Relaxed point defects in KBa3MgTa3N8 (P21/c)

Each is one defect in a periodic cell, named by the atoms that it adds and removes. Nearby atoms may have rearranged, and its site needn't be the most stable one. Unless it was free, the lattice is the bulk crystal's, which may come from another functional.

N in place of one Mg atom (Ba24K8Mg7N65Ta24, charge +1), loosely relaxed in r2SCAN:
128
Lattice="11.8548 0 -0.0008 0 11.9948 0 -0.2337 0 16.4497" pbc="T T T"
N 0.084 3.902 0.059
N 9.11 3.945 0.243
N 11.316 8.681 0.535
N 5.429 8.628 0.649
Ba 4.231 11.059 0.677
Ba 10.414 11.2 0.767
Ba 4.56 5.964 0.951
Ta 7.265 8.843 1.003
N 7.593 10.832 1.15
Mg 7.423 3.51 1.241
N 0.711 3.957 1.201
Ba 10.053 6.43 1.209
Ta 1.218 8.796 1.224
N 1.519 10.739 1.382
N 0.774 5.128 1.798
N 7.693 1.712 2.227
N 2.368 1.366 2.385
N 6.591 4.904 2.424
Ba 4.611 2.704 2.497
N 7.771 7.854 2.656
Ba 10.277 2.918 2.784
Ta 7.307 11.926 2.758
N 1.291 7.952 3.041
Ta 1.46 11.877 2.989
N 11.384 0.4 3.188
N 5.387 11.841 3.151
K 4.059 8.868 3.32
Ta 1.55 6.087 3.376
Ta 7.493 6.125 3.519
K 10.187 8.988 3.541
N 3.418 5.726 3.677
N 9.301 5.396 3.896
N 8.465 11.319 4.246
N 2.466 11.246 4.595
Ta 10.217 0.096 4.748
K 1.655 2.857 4.723
K 7.327 3.013 4.747
Ta 4.294 0.043 4.782
N 0.546 5.678 4.965
N 4.351 1.96 5.234
N 6.422 6.363 5.15
Ta 10.47 5.911 5.414
Ta 4.479 6.144 5.354
N 9.852 1.875 5.486
Ba 7.01 9.074 5.512
Ba 1.178 8.789 5.76
N 10.234 7.672 6.01
N 3.949 7.808 6.045
N 11.057 10.928 5.96
N 5.148 11.075 6.147
N 4.262 4.873 6.826
Ba 7.478 0.358 6.905
Ta 4.544 2.873 6.991
N 10.136 4.81 6.992
Mg 10.117 9.481 7.045
Ba 1.368 0.11 7.124
Mg 4.174 9.6 7.133
Ta 10.399 2.82 7.153
N 0.384 2.631 7.525
Ba 1.536 5.001 7.54
Ba 7.371 5.18 7.495
N 6.314 2.722 7.654
N 8.296 9.904 7.837
N 2.446 9.809 8.234
N 3.383 2.169 8.323
N 9.402 2.105 8.619
N 11.325 9.261 8.7
N 5.436 9.348 8.766
Ba 10.239 6.833 8.928
Ba 4.203 7.039 8.861
Mg 1.577 2.401 9.239
Mg 7.553 2.52 9.338
Ta 7.241 9.182 9.263
N 7.517 7.202 9.405
Ba 4.462 11.825 9.423
Ta 1.175 9.097 9.473
Ba 10.16 11.623 9.546
N 1.49 7.114 9.596
N 0.698 0.891 10.246
N 1.627 4.14 10.335
N 7.409 4.331 10.343
N 6.645 1.113 10.506
Ba 4.703 3.255 10.588
Ba 10.65 2.97 10.948
Ta 7.13 6.089 10.962
N 7.658 10.15 10.961
Ta 1.224 5.828 11.061
N 11.127 5.739 11.333
N 5.203 6.26 11.327
N 1.14 9.962 11.284
K 3.758 8.924 11.694
Ta 1.405 11.863 11.66
Ta 7.438 11.925 11.738
K 10.121 9.077 11.831
N 3.327 0.259 11.928
N 9.238 0.634 12.212
N 8.235 6.6 12.533
N 2.299 6.125 12.689
K 7.434 3 12.81
K 1.903 2.898 12.915
Ta 10.049 5.973 12.95
Ta 4.225 5.809 12.976
N 0.444 0.3 13.342
N 4.658 3.928 13.296
N 6.293 11.756 13.334
Ta 4.334 11.84 13.592
Ba 6.758 8.964 13.673
Ta 10.389 0.199 13.763
N 9.867 4.181 13.769
N 10.867 7.217 14.091
Ba 0.953 9.457 14.134
N 3.911 10.125 14.259
N 4.848 6.872 14.405
N 10.105 10.445 14.393
Ba 7.204 5.612 15.034
N 4.035 1.083 15.087
Ta 4.4 3.066 15.087
Ba 1.243 5.91 15.215
Mg 9.89 8.574 15.271
N 10.029 1.357 15.354
Mg 4.002 8.411 15.417
Ta 10.129 3.321 15.483
Ba 7.226 0.894 15.729
N 2.943 3.832 15.995
N 8.038 8.073 16.003
N 5.933 3.334 16.146
Ba 1.434 1.586 16.281
N 2.207 8.113 16.375

N in place of one Mg atom (Ba24K8Mg7N65Ta24, charge +3), loosely relaxed in r2SCAN:
128
Lattice="11.8548 0 -0.0008 0 11.9948 0 -0.2337 0 16.4497" pbc="T T T"
N 2.854 3.826 0.205
N 9.286 3.948 0.285
N 1.576 4.033 0.529
N 11.354 8.682 0.476
N 5.432 8.618 0.613
Ba 4.356 11.025 0.718
Ba 10.25 11.132 0.738
Ta 7.257 8.853 1.041
Ba 4.607 6.113 1.107
Ta 1.255 8.81 1.147
N 7.487 10.85 1.181
Mg 7.484 3.575 1.29
Ba 10.059 6.474 1.305
N 1.606 10.752 1.367
N 1.201 4.809 1.521
N 7.568 1.724 2.164
N 1.947 1.572 2.342
N 6.568 4.933 2.451
Ba 4.493 2.754 2.658
Ba 10.819 2.932 2.738
N 7.739 7.877 2.693
Ta 7.214 11.977 2.784
N 1.303 7.763 2.866
Ta 1.359 11.917 2.95
N 11.245 0.179 3.082
Ta 1.628 5.911 3.197
N 5.286 11.9 3.172
K 3.985 8.909 3.401
Ta 7.476 6.138 3.56
K 10.179 9.037 3.572
N 3.453 5.691 3.7
N 9.284 5.411 3.874
N 8.333 11.453 4.332
N 2.395 11.348 4.568
Ta 10.173 0.103 4.72
K 7.551 2.987 4.705
N 0.498 5.384 4.669
Ta 4.247 0.039 4.847
K 1.666 2.782 4.966
N 6.425 6.378 5.205
N 4.281 1.934 5.325
Ta 10.528 5.854 5.34
N 10.126 1.948 5.357
Ta 4.484 6.13 5.391
Ba 6.962 9.088 5.548
Ba 1.202 8.816 5.662
N 11 10.935 5.942
N 10.457 7.636 5.962
N 3.906 7.78 6.062
N 5.086 11.025 6.192
N 10.148 4.813 6.948
N 4.239 4.865 6.857
Ba 7.431 0.303 6.96
Mg 10.145 9.461 7.031
Ba 1.274 0.117 7.145
Ta 10.442 2.835 7.109
Ta 4.547 2.88 7.061
Mg 4.142 9.528 7.181
Ba 1.486 5.085 7.524
Ba 7.398 5.144 7.499
N 0.391 2.705 7.637
N 6.341 2.724 7.626
N 8.292 9.757 7.867
N 2.394 9.865 8.158
N 9.356 2.074 8.493
N 3.441 2.19 8.453
N 11.306 9.325 8.733
N 5.403 9.261 8.811
Ba 4.239 6.907 8.922
Ba 10.213 6.89 8.853
Mg 1.619 2.463 9.297
Mg 7.533 2.488 9.318
Ta 7.206 9.108 9.314
Ta 1.184 9.131 9.429
Ba 4.404 11.77 9.405
N 1.474 7.14 9.516
N 7.461 7.131 9.502
Ba 10.158 11.66 9.534
N 0.683 0.978 10.317
N 6.632 1.051 10.443
N 1.63 4.225 10.389
N 7.561 4.231 10.417
Ba 4.647 3.084 10.812
Ba 10.606 3.063 10.761
Ta 1.192 5.934 11.028
Ta 7.137 5.954 11.023
N 7.595 10.113 11.013
N 1.254 10.03 11.224
N 11.086 5.824 11.284
N 5.186 5.92 11.36
K 3.853 8.988 11.687
K 10.113 9.06 11.746
Ta 1.433 11.92 11.675
Ta 7.418 11.923 11.722
N 3.339 0.409 11.99
N 9.229 0.65 12.151
N 2.265 6.423 12.642
N 8.17 6.472 12.641
K 7.638 2.988 12.886
Ta 10.044 5.968 12.933
K 1.543 2.988 12.962
Ta 4.115 5.855 12.995
N 0.429 0.199 13.372
N 6.288 11.879 13.357
N 4.129 3.973 13.625
Ta 4.346 11.949 13.628
Ta 10.345 0.181 13.71
Ba 6.844 9.063 13.718
N 10.111 4.202 13.838
N 10.837 7.284 14.009
Ba 0.95 9.419 13.968
N 4.887 6.966 14.302
N 3.898 10.241 14.279
N 9.992 10.444 14.34
Ba 7.199 5.699 15.115
Ba 1.076 6.083 15.051
N 4.058 1.211 15.177
Mg 9.903 8.582 15.247
N 10.045 1.36 15.314
Ta 4.139 3.147 15.365
Mg 3.999 8.449 15.359
Ta 10.323 3.29 15.524
Ba 7.188 1.025 15.811
Ba 1.363 0.967 16.045
N 8.091 8.103 16.077
N 0.386 3.501 16.176
N 5.76 3.496 16.22
N 2.194 8.137 16.259

N in place of one Mg atom (Ba24K8Mg7N65Ta24, charge -1), loosely relaxed in r2SCAN:
128
Lattice="11.8548 0 -0.0008 0 11.9948 0 -0.2337 0 16.4497" pbc="T T T"
N 1.6 3.487 0.096
N 9.34 3.835 0.231
N 11.28 8.753 0.634
N 5.411 8.553 0.685
Ba 4.28 10.929 0.666
Ba 10.317 11.224 0.807
Ta 7.244 8.826 1.049
Ba 4.541 6.015 1.091
N 7.471 10.828 1.111
Mg 7.543 3.519 1.209
Ba 10.079 6.354 1.327
Ta 1.208 8.876 1.288
N 1.552 10.827 1.398
N 0.763 5.661 1.871
N 7.302 1.679 2.103
Ba 11.745 3.157 2.112
N 6.728 5.031 2.284
N 2.149 1.571 2.437
Ba 4.633 2.698 2.553
Ta 7.146 11.915 2.728
N 7.764 7.999 2.77
Ta 1.428 11.96 3.015
N 11.365 0.43 3.133
N 1.42 8.259 3.185
N 5.253 11.704 3.198
Ta 1.553 6.335 3.408
K 4.071 8.94 3.419
Ta 7.497 6.22 3.522
K 10.231 9.002 3.591
N 3.47 5.776 3.655
N 9.287 5.528 3.938
N 8.4 11.474 4.201
K 7.851 3.072 4.455
Ta 10.196 0.157 4.698
N 2.397 11.435 4.702
Ta 4.266 0.067 4.869
K 1.788 2.96 4.961
N 0.545 5.822 5.036
N 6.385 6.389 5.136
N 4.44 1.984 5.249
Ta 4.441 6.174 5.348
Ta 10.475 5.95 5.45
Ba 6.978 9.134 5.5
N 9.905 1.811 5.668
Ba 1.121 8.804 5.832
N 10.98 10.889 5.855
N 10.191 7.69 6.1
N 3.919 7.832 6.085
N 5.112 11.101 6.247
N 4.214 4.874 6.817
Ba 7.489 0.459 6.867
Ta 4.562 2.902 7.007
N 10.105 4.823 7.02
Mg 10.073 9.506 7.051
Ba 1.208 0.102 7.164
Mg 4.136 9.595 7.179
Ta 10.396 2.853 7.251
Ba 7.351 5.196 7.446
N 0.377 2.682 7.647
Ba 1.508 5.05 7.584
N 6.314 2.763 7.709
N 8.241 9.934 7.827
N 3.367 2.199 8.32
N 2.419 9.851 8.28
N 9.383 2.139 8.713
N 11.3 9.3 8.708
N 5.385 9.315 8.82
Ba 10.219 6.836 8.937
Ba 4.202 6.998 8.865
Mg 1.588 2.421 9.307
Ta 7.207 9.163 9.25
Mg 7.519 2.537 9.39
N 7.487 7.183 9.411
Ba 4.452 11.845 9.37
Ta 1.149 9.102 9.488
N 1.475 7.121 9.613
Ba 10.117 11.621 9.567
N 0.701 0.891 10.303
N 1.689 4.173 10.423
N 7.365 4.321 10.408
N 6.615 1.09 10.516
Ba 4.634 3.257 10.634
N 7.658 10.099 10.938
Ba 10.631 2.947 10.993
Ta 7.09 6.082 10.988
Ta 1.227 5.867 11.115
N 1.119 9.935 11.299
N 11.133 5.759 11.383
N 5.159 6.228 11.379
K 3.807 8.953 11.638
Ta 1.413 11.828 11.695
Ta 7.436 11.873 11.708
K 10.058 8.959 11.794
N 3.345 0.191 11.934
N 9.257 0.532 12.12
N 8.214 6.598 12.537
K 7.331 2.934 12.827
N 2.257 6.28 12.757
Ta 4.158 5.811 13.027
Ta 9.998 5.883 12.984
K 1.667 3.01 13.054
N 4.504 3.891 13.336
N 6.346 11.671 13.328
N 0.435 0.183 13.377
N 9.709 4.053 13.628
Ta 4.395 11.777 13.569
Ta 10.346 0.031 13.704
Ba 6.822 8.927 13.725
Ba 0.918 9.201 14.035
N 10.774 7.032 14.257
N 3.956 10.076 14.26
N 10.045 10.269 14.303
N 4.867 6.818 14.449
N 4.214 1.051 15.048
Ta 4.287 3.052 15.121
Ba 7.244 5.59 15.117
N 9.883 1.178 15.225
Ta 10.216 3.153 15.307
Mg 3.988 8.357 15.419
Mg 9.885 8.51 15.37
Ba 1.089 5.91 15.525
N 0.236 3.303 15.691
Ba 7.126 0.937 15.754
N 2.574 3.449 15.872
Ba 1.488 0.949 15.956
N 8.023 8.042 16.07
N 5.798 3.432 16.186
N 2.198 8.254 16.396

N in place of one Mg atom (Ba24K8Mg7N65Ta24, charge -3), loosely relaxed in r2SCAN:
128
Lattice="11.8548 0 -0.0008 0 11.9948 0 -0.2337 0 16.4497" pbc="T T T"
N 9.424 3.883 0.35
N 11.217 8.846 0.589
Ba 4.19 10.92 0.632
N 5.359 8.574 0.689
Ba 10.346 11.291 0.799
Ta 7.198 8.798 1.037
Mg 7.602 3.42 1.092
Ba 4.415 5.982 1.199
Ba 10.002 6.399 1.213
Ta 1.148 8.859 1.238
N 7.51 10.759 1.179
N 1.524 10.811 1.366
N 0.46 5.71 1.759
N 1.739 4.92 1.951
N 7.309 1.622 2.057
Ba 11.536 3.218 2.174
N 6.701 4.9 2.23
Ba 4.596 2.66 2.34
N 2.132 1.52 2.364
N 7.713 7.901 2.731
Ta 7.142 11.885 2.735
Ta 1.405 11.935 2.98
N 11.337 0.389 3.136
N 1.327 8.23 3.128
N 5.239 11.691 3.179
Ta 1.525 6.291 3.372
K 3.989 8.929 3.399
Ta 7.482 6.111 3.466
K 10.182 8.983 3.525
N 3.484 6.008 3.823
N 9.28 5.465 3.919
N 8.383 11.465 4.236
K 7.787 3.01 4.41
Ta 10.19 0.136 4.705
K 1.927 3.143 4.681
N 2.405 11.4 4.652
Ta 4.256 0.084 4.838
N 0.547 5.735 4.998
N 6.443 6.319 5.122
N 4.387 2.006 5.226
Ta 10.48 5.922 5.409
Ta 4.502 6.226 5.437
Ba 6.929 9.094 5.441
N 9.909 1.81 5.649
Ba 1.14 8.818 5.788
N 11.006 10.886 5.865
N 10.226 7.674 6.047
N 4.079 7.913 6.184
N 5.098 11.148 6.241
Ba 7.471 0.431 6.861
N 4.207 4.88 6.874
Ta 4.532 2.9 6.999
N 10.105 4.823 7.004
Mg 10.061 9.49 7.006
Ba 1.284 0.185 7.069
Ta 10.384 2.85 7.237
Mg 4.162 9.666 7.234
Ba 7.358 5.161 7.441
Ba 1.501 5.008 7.558
N 0.352 2.668 7.686
N 6.285 2.742 7.701
N 8.206 9.898 7.743
N 3.332 2.205 8.32
N 2.384 9.904 8.25
N 9.353 2.136 8.682
N 11.261 9.283 8.684
Ba 10.219 6.832 8.912
Ba 4.203 7.044 8.892
N 5.371 9.391 8.913
Ta 7.217 9.181 9.223
Mg 1.564 2.425 9.348
Mg 7.503 2.528 9.376
N 7.476 7.195 9.386
Ta 1.119 9.119 9.449
Ba 4.417 11.888 9.424
Ba 10.164 11.637 9.547
N 1.465 7.137 9.558
N 0.655 0.947 10.393
N 1.699 4.195 10.436
N 7.398 4.32 10.383
N 6.605 1.094 10.504
Ba 4.642 3.315 10.616
N 7.779 10.138 10.856
Ba 10.587 2.989 10.996
Ta 7.11 6.081 10.967
Ta 1.231 5.907 11.09
N 5.181 6.216 11.349
N 1.051 9.94 11.258
N 11.146 5.821 11.377
K 3.73 8.952 11.651
Ta 1.367 11.815 11.737
Ta 7.46 11.876 11.671
K 10.084 8.947 11.771
N 3.305 0.146 11.935
N 9.256 0.586 12.101
N 8.223 6.599 12.513
N 2.266 6.391 12.7
K 7.369 2.934 12.87
Ta 4.146 5.839 12.993
Ta 10.021 5.907 13
K 1.665 2.995 13.08
N 6.314 11.592 13.238
N 4.382 3.919 13.272
N 0.436 0.153 13.436
N 9.761 4.084 13.618
Ta 4.373 11.722 13.553
Ta 10.329 0.026 13.688
Ba 6.801 8.883 13.666
Ba 0.892 9.033 14.057
N 9.935 10.265 14.222
N 10.756 7.032 14.308
N 3.954 10.021 14.252
N 4.891 6.811 14.417
N 4.214 0.978 15.04
Ta 4.551 2.975 15.043
Ba 7.262 5.606 15.093
N 9.798 1.137 15.197
Ta 10.126 3.113 15.331
Mg 9.828 8.552 15.343
Mg 3.97 8.303 15.43
Ba 7.167 0.671 15.686
Ba 1.267 5.524 15.713
N 0.056 3.23 15.835
N 6.29 3.195 15.766
N 7.953 8.083 16.011
Ba 1.589 1.276 16.068
N 3.332 3.637 16.269
N 2.147 8.186 16.377

N in place of one Mg atom (Ba24K8Mg7N65Ta24, charge +2, atomic moments summing to 0.6 μB), loosely relaxed in r2SCAN:
128
Lattice="11.8548 0 -0.0008 0 11.9948 0 -0.2337 0 16.4497" pbc="T T T"
N 2.845 3.752 0.052
N 9.265 3.92 0.33
N 1.584 4.018 0.508
N 11.35 8.695 0.488
N 5.431 8.596 0.612
Ba 4.319 10.992 0.672
Ba 10.254 11.141 0.727
Ta 7.252 8.851 1.041
Ba 4.577 6.076 1.076
Ta 1.25 8.829 1.168
N 7.477 10.851 1.16
Mg 7.459 3.579 1.296
Ba 10.076 6.46 1.31
N 1.607 10.773 1.397
N 1.329 4.857 1.532
N 7.333 1.717 2.144
N 1.908 1.602 2.397
N 6.578 4.977 2.437
Ba 4.497 2.735 2.611
Ba 11.032 2.978 2.722
N 7.748 7.924 2.717
Ta 7.13 11.951 2.769
N 1.301 7.794 2.886
Ta 1.343 11.931 2.979
N 11.23 0.199 3.066
Ta 1.643 5.916 3.181
N 5.22 11.756 3.187
K 4 8.891 3.365
Ta 7.476 6.175 3.558
K 10.196 9.035 3.579
N 3.474 5.722 3.705
N 9.282 5.447 3.883
N 8.299 11.515 4.311
N 2.356 11.399 4.632
Ta 10.15 0.127 4.699
K 7.588 2.998 4.652
N 0.494 5.353 4.65
Ta 4.233 0.036 4.87
K 1.742 2.784 5.023
N 6.427 6.408 5.206
N 4.377 1.944 5.29
Ta 10.544 5.85 5.339
N 10.128 1.958 5.364
Ta 4.486 6.149 5.391
Ba 6.934 9.128 5.531
Ba 1.212 8.807 5.647
N 10.955 10.929 5.909
N 10.499 7.631 5.977
N 3.903 7.796 6.074
N 5.071 11.047 6.235
N 4.24 4.869 6.847
Ba 7.43 0.34 6.946
Ta 4.57 2.886 7.038
N 10.148 4.815 6.953
Mg 10.142 9.451 7.023
Ta 10.447 2.841 7.115
Ba 1.198 0.075 7.181
Mg 4.137 9.534 7.197
Ba 1.495 5.08 7.528
Ba 7.403 5.163 7.486
N 0.398 2.707 7.631
N 6.348 2.749 7.653
N 8.284 9.776 7.845
N 2.405 9.855 8.204
N 3.435 2.187 8.402
N 9.369 2.068 8.503
N 11.308 9.336 8.725
N 5.406 9.261 8.82
Ba 4.231 6.921 8.919
Ba 10.236 6.876 8.866
Mg 1.622 2.448 9.285
Mg 7.553 2.501 9.33
Ta 7.216 9.115 9.3
Ba 4.411 11.782 9.387
N 1.462 7.129 9.539
N 7.489 7.14 9.484
Ta 1.174 9.12 9.451
Ba 10.125 11.638 9.553
N 0.686 0.948 10.292
N 6.637 1.061 10.444
N 1.652 4.201 10.385
N 7.569 4.246 10.427
Ba 10.607 3.028 10.804
Ba 4.665 3.113 10.761
Ta 1.199 5.902 11.044
Ta 7.148 5.978 11.016
N 7.627 10.124 10.989
N 1.226 10.01 11.249
N 11.097 5.779 11.306
N 5.196 5.968 11.342
K 3.842 8.978 11.686
Ta 1.424 11.906 11.674
Ta 7.424 11.925 11.719
K 10.111 9.035 11.767
N 3.334 0.384 11.973
N 9.227 0.655 12.163
N 8.181 6.521 12.621
N 2.271 6.361 12.659
K 7.566 2.984 12.894
Ta 10.037 5.955 12.949
K 1.61 2.984 12.973
Ta 4.14 5.829 12.988
N 6.292 11.861 13.345
N 0.428 0.22 13.368
N 4.243 3.937 13.547
Ta 4.348 11.936 13.616
Ta 10.345 0.176 13.724
Ba 6.845 9.049 13.719
N 9.996 4.199 13.85
N 10.847 7.255 14.036
Ba 0.942 9.424 14.001
N 4.89 6.933 14.316
N 3.921 10.218 14.264
N 9.998 10.427 14.332
Ba 7.222 5.672 15.115
Ba 1.098 6.064 15.114
N 4.06 1.19 15.157
N 10.036 1.338 15.32
Ta 4.155 3.15 15.326
Mg 9.907 8.571 15.257
Mg 4.006 8.428 15.351
Ta 10.296 3.287 15.542
Ba 7.158 1.036 15.81
Ba 1.345 1.048 16.079
N 8.093 8.093 16.084
N 0.284 3.529 16.235
N 5.763 3.509 16.207
N 2.204 8.184 16.274

N in place of one Mg atom (Ba24K8Mg7N65Ta24, charge -2, atomic moments summing to 0.6 μB), loosely relaxed in r2SCAN:
128
Lattice="11.8548 0 -0.0008 0 11.9948 0 -0.2337 0 16.4497" pbc="T T T"
N 9.406 3.864 0.366
N 11.25 8.784 0.604
Ba 4.208 10.934 0.621
N 5.374 8.573 0.67
Ba 10.335 11.232 0.779
Ta 7.207 8.804 1.043
Mg 7.58 3.434 1.115
Ba 4.463 5.987 1.141
Ba 9.974 6.395 1.206
Ta 1.178 8.861 1.247
N 7.503 10.771 1.176
N 1.532 10.814 1.366
N 0.548 5.691 1.754
N 1.675 4.902 1.954
N 7.303 1.638 2.076
Ba 11.397 3.126 2.185
N 6.702 4.925 2.241
Ba 4.566 2.675 2.348
N 2.066 1.565 2.355
N 7.716 7.909 2.739
Ta 7.128 11.896 2.737
Ta 1.382 11.957 2.968
N 11.307 0.391 3.108
N 1.358 8.192 3.132
N 5.217 11.713 3.164
Ta 1.571 6.282 3.441
K 4.019 8.937 3.394
Ta 7.496 6.121 3.477
K 10.186 8.985 3.531
N 3.515 5.99 3.784
N 9.313 5.475 3.888
N 8.361 11.469 4.243
K 7.719 3.017 4.459
N 2.379 11.448 4.647
Ta 10.172 0.14 4.695
Ta 4.246 0.098 4.832
K 1.835 3.041 4.769
N 0.563 5.728 5.01
N 6.459 6.315 5.136
N 4.394 2.021 5.207
Ta 10.481 5.926 5.41
Ta 4.517 6.221 5.427
Ba 6.937 9.098 5.459
N 9.906 1.821 5.629
Ba 1.139 8.855 5.798
N 10.995 10.889 5.85
N 10.232 7.677 6.036
N 4.085 7.907 6.16
N 5.089 11.151 6.226
Ba 7.465 0.426 6.872
N 4.22 4.891 6.871
Ta 4.534 2.905 6.988
N 10.1 4.826 6.993
Mg 10.064 9.492 7.008
Ba 1.261 0.17 7.102
Ta 10.382 2.852 7.227
Mg 4.168 9.663 7.225
Ba 7.362 5.156 7.466
Ba 1.519 5.015 7.581
N 0.353 2.674 7.664
N 6.278 2.739 7.707
N 8.219 9.902 7.759
N 2.394 9.881 8.248
N 3.325 2.21 8.296
N 9.358 2.139 8.677
N 11.277 9.283 8.675
Ba 10.226 6.832 8.918
Ba 4.205 7.053 8.889
N 5.379 9.394 8.897
Ta 7.22 9.182 9.232
Mg 1.562 2.423 9.333
Mg 7.508 2.527 9.38
N 7.481 7.198 9.392
Ba 4.424 11.894 9.416
Ta 1.128 9.111 9.455
N 1.469 7.13 9.58
Ba 10.15 11.63 9.551
N 0.663 0.932 10.366
N 1.701 4.184 10.429
N 7.387 4.329 10.382
N 6.612 1.093 10.509
Ba 4.652 3.323 10.592
N 7.766 10.132 10.875
Ba 10.593 2.973 11.002
Ta 7.11 6.091 10.975
Ta 1.232 5.889 11.1
N 1.065 9.934 11.264
N 11.145 5.793 11.375
N 5.18 6.241 11.351
K 3.752 8.958 11.643
Ta 1.374 11.814 11.722
Ta 7.454 11.874 11.684
K 10.085 8.95 11.777
N 3.309 0.161 11.933
N 9.254 0.57 12.12
N 8.231 6.61 12.519
N 2.262 6.339 12.727
K 7.354 2.933 12.857
K 1.739 2.935 13.023
Ta 4.159 5.835 12.994
Ta 10.023 5.9 12.995
N 4.435 3.918 13.259
N 6.308 11.597 13.255
N 0.441 0.164 13.42
N 9.747 4.084 13.63
Ta 4.365 11.734 13.559
Ta 10.341 0.024 13.7
Ba 6.806 8.89 13.686
Ba 0.911 9.08 14.059
N 10.79 7.015 14.298
N 3.932 10.034 14.256
N 9.981 10.259 14.252
N 4.891 6.808 14.427
N 4.196 0.998 15.041
Ta 4.536 2.995 15.043
Ba 7.263 5.599 15.073
N 9.822 1.13 15.218
Ta 10.116 3.112 15.338
Mg 9.862 8.523 15.336
Mg 3.968 8.31 15.421
Ba 1.243 5.538 15.558
Ba 7.16 0.71 15.694
N 6.254 3.225 15.805
N 0.031 3.266 15.874
N 7.992 8.071 16.042
Ba 1.564 1.301 16.06
N 3.282 3.689 16.221
N 2.157 8.154 16.392

N in place of one Ta atom (Ba24K8Mg8N65Ta23, charge +2, atomic moments summing to 1.4 μB), loosely relaxed in r2SCAN:
128
Lattice="11.8548 0 -0.0008 0 11.9948 0 -0.2337 0 16.4497" pbc="T T T"
N 5.669 8.454 0.076
N 9.378 3.88 0.192
N 3.501 3.966 0.196
N 11.483 8.776 0.504
Ba 4.411 10.944 0.557
Ba 10.286 11.109 0.714
Ta 7.267 8.804 1.035
Mg 1.695 3.57 1.147
Mg 7.581 3.575 1.105
Ta 1.39 8.91 1.123
Ba 10.452 6.242 1.186
N 7.454 10.811 1.153
N 1.7 10.88 1.308
Ba 4.415 6.317 1.369
N 7.538 1.725 2.102
N 1.811 1.794 2.206
N 6.632 4.945 2.223
N 0.771 4.98 2.247
Ba 4.722 2.815 2.556
Ba 10.637 2.947 2.676
Ta 7.192 11.971 2.74
Ta 1.367 0.075 2.842
N 7.25 7.957 2.831
N 1.633 7.968 2.853
N 5.255 11.942 3.067
N 11.27 0.117 3.157
K 9.918 8.987 3.445
Ta 1.56 6.129 3.508
Ta 7.456 6.105 3.454
K 4.114 9.054 3.599
N 9.356 5.596 3.743
N 3.406 5.504 3.865
N 8.308 11.464 4.307
N 2.38 11.563 4.471
K 7.478 3.004 4.739
Ta 4.267 0.102 4.771
Ta 10.127 0.114 4.772
K 1.782 3.028 4.762
N 6.466 6.019 5.149
N 0.462 6.163 5.141
N 4.369 1.975 5.298
N 9.999 1.958 5.39
Ta 4.513 5.999 5.435
Ta 10.362 6.072 5.399
Ba 0.987 8.944 5.601
Ba 6.99 8.86 5.653
N 9.9 7.784 6.013
N 4.13 7.723 6.089
N 5.035 10.978 6.082
N 10.861 11.016 6.129
N 10.085 4.877 6.944
Ba 1.357 0.236 6.977
Ba 7.325 0.242 6.987
N 4.204 4.821 6.973
Ta 4.532 2.844 7.083
Ta 10.381 2.898 7.109
Mg 4.101 9.505 7.137
Mg 10.007 9.479 7.165
Ba 1.441 5.142 7.495
N 0.347 2.735 7.594
Ba 7.36 5.113 7.614
N 6.319 2.709 7.663
N 2.257 9.822 7.96
N 8.21 9.795 8.073
N 3.397 2.07 8.413
N 9.326 2.217 8.562
N 11.253 9.168 8.828
N 5.28 9.27 8.845
Ba 4.295 6.839 8.902
Ba 10.09 6.833 9.005
Mg 1.582 2.435 9.232
Mg 7.469 2.49 9.373
Ta 1.21 9.074 9.365
Ta 7.059 9.111 9.442
Ba 4.285 11.717 9.45
Ba 10.216 11.724 9.413
N 1.633 7.111 9.571
N 7.229 7.121 9.693
N 0.671 0.966 10.318
N 1.698 4.184 10.332
N 6.556 0.984 10.361
N 7.263 4.25 10.524
Ba 10.64 3.026 10.837
Ba 4.549 3.088 10.839
Ta 1.386 5.865 11.046
N 1.497 10.014 11.104
N 7.335 10.034 11.185
Ta 6.973 5.953 11.258
N 11.281 5.878 11.381
Ta 1.462 11.886 11.644
K 4.033 8.824 11.7
K 9.93 8.972 11.685
Ta 7.371 11.92 11.676
N 5.022 5.917 11.862
N 9.244 0.52 12.018
N 3.308 0.555 11.992
N 2.703 6.139 12.576
N 8.263 6.395 12.662
K 1.529 2.945 12.994
K 7.612 2.998 13
N 4.072 5.79 12.981
Ta 10.169 5.857 12.996
N 6.327 0.035 13.344
N 0.391 11.961 13.304
N 4.048 4.452 13.54
Ta 4.37 0.032 13.575
N 10.188 4.001 13.554
Ta 10.298 11.986 13.617
Ba 0.939 9.232 13.883
Ba 7.033 9.338 13.944
N 4.553 6.688 13.96
N 9.866 10.242 14.224
N 3.987 10.263 14.178
N 10.974 7.005 14.257
N 4.028 1.314 15.039
Mg 3.982 8.401 15.116
N 10.03 1.162 15.174
Ta 4.339 3.309 15.231
Ba 1.436 5.765 15.158
Ba 7.125 5.899 15.232
Ta 10.342 3.141 15.333
Mg 10.045 8.47 15.323
Ba 1.352 0.926 15.808
Ba 7.264 1.023 15.771
N 6.106 3.442 15.836
N 0.263 3.334 15.932
N 2.302 8.201 16.197
N 8.344 8.084 16.326
